Relaxed structures: P63/mmc Ru(0001) on R-3c NaNO3(0001)

13 cells of Ru(0001) on 4 of NaNO3(0001), with [52-70] along [1-210]; the film is strained by +3.5% and +3.5% in the plane and −1.6% along its normal. The learned potential PET-MAD placed the film on the substrate, for up to three pairs of terminations. DFT then relaxed up to 6 Å on each side of the interface, with the rest of the substrate held and the rest of the film rigid, and the same atoms of each slab alone.

The strained slab of P63/mmc Ru(0001) alone (Ru78), relaxed in r2SCAN+rVV10:
78
Lattice="-10.0689 0 0 5.0344 -8.7199 0 0 0 24" pbc="T T F"
Ru 1.384 -8.414 6.859
Ru 4.095 -7.743 6.859
Ru -3.264 -7.072 6.859
Ru -0.553 -6.402 6.859
Ru 2.158 -5.731 6.859
Ru -5.2 -5.06 6.859
Ru -2.489 -4.389 6.859
Ru 0.222 -3.718 6.859
Ru -7.136 -3.048 6.859
Ru -4.425 -2.377 6.859
Ru -1.714 -1.706 6.859
Ru -9.072 -1.035 6.859
Ru -6.362 -0.365 6.859
Ru -2.874 -8.634 8.85
Ru -0.163 -7.963 8.85
Ru 2.547 -7.292 8.85
Ru -4.811 -6.622 8.85
Ru -2.1 -5.951 8.85
Ru 0.611 -5.28 8.85
Ru -6.747 -4.609 8.85
Ru -4.036 -3.939 8.85
Ru -1.325 -3.268 8.85
Ru 1.386 -2.597 8.85
Ru -5.972 -1.926 8.85
Ru -3.262 -1.256 8.85
Ru -0.551 -0.585 8.85
Ru 1.398 -8.42 10.941
Ru 4.109 -7.749 10.941
Ru -3.249 -7.078 10.941
Ru -0.538 -6.407 10.941
Ru 2.172 -5.737 10.941
Ru -5.186 -5.066 10.941
Ru -2.475 -4.395 10.941
Ru 0.236 -3.724 10.941
Ru -7.122 -3.054 10.941
Ru -4.411 -2.383 10.941
Ru -1.7 -1.712 10.941
Ru -9.058 -1.041 10.941
Ru -6.348 -0.371 10.941
Ru -2.872 -8.635 13.038
Ru -0.161 -7.964 13.038
Ru 2.55 -7.293 13.038
Ru -4.808 -6.622 13.038
Ru -2.097 -5.952 13.038
Ru 0.614 -5.281 13.038
Ru -6.745 -4.61 13.038
Ru -4.034 -3.939 13.038
Ru -1.323 -3.268 13.038
Ru 1.388 -2.598 13.038
Ru -5.97 -1.927 13.038
Ru -3.259 -1.256 13.038
Ru -0.548 -0.585 13.038
Ru 1.391 -8.412 15.153
Ru 4.102 -7.741 15.153
Ru -3.256 -7.07 15.153
Ru -0.545 -6.399 15.153
Ru 2.165 -5.728 15.153
Ru -5.193 -5.058 15.153
Ru -2.482 -4.387 15.153
Ru 0.229 -3.716 15.153
Ru -7.129 -3.045 15.153
Ru -4.418 -2.375 15.153
Ru -1.707 -1.704 15.153
Ru -9.065 -1.033 15.153
Ru -6.354 -0.362 15.153
Ru -2.871 -8.635 17.165
Ru -0.16 -7.964 17.165
Ru 2.55 -7.293 17.165
Ru -4.808 -6.623 17.165
Ru -2.097 -5.952 17.165
Ru 0.614 -5.281 17.165
Ru -6.744 -4.61 17.165
Ru -4.033 -3.94 17.165
Ru -1.322 -3.269 17.165
Ru 1.389 -2.598 17.165
Ru -5.97 -1.927 17.165
Ru -3.259 -1.256 17.165
Ru -0.548 -0.586 17.165
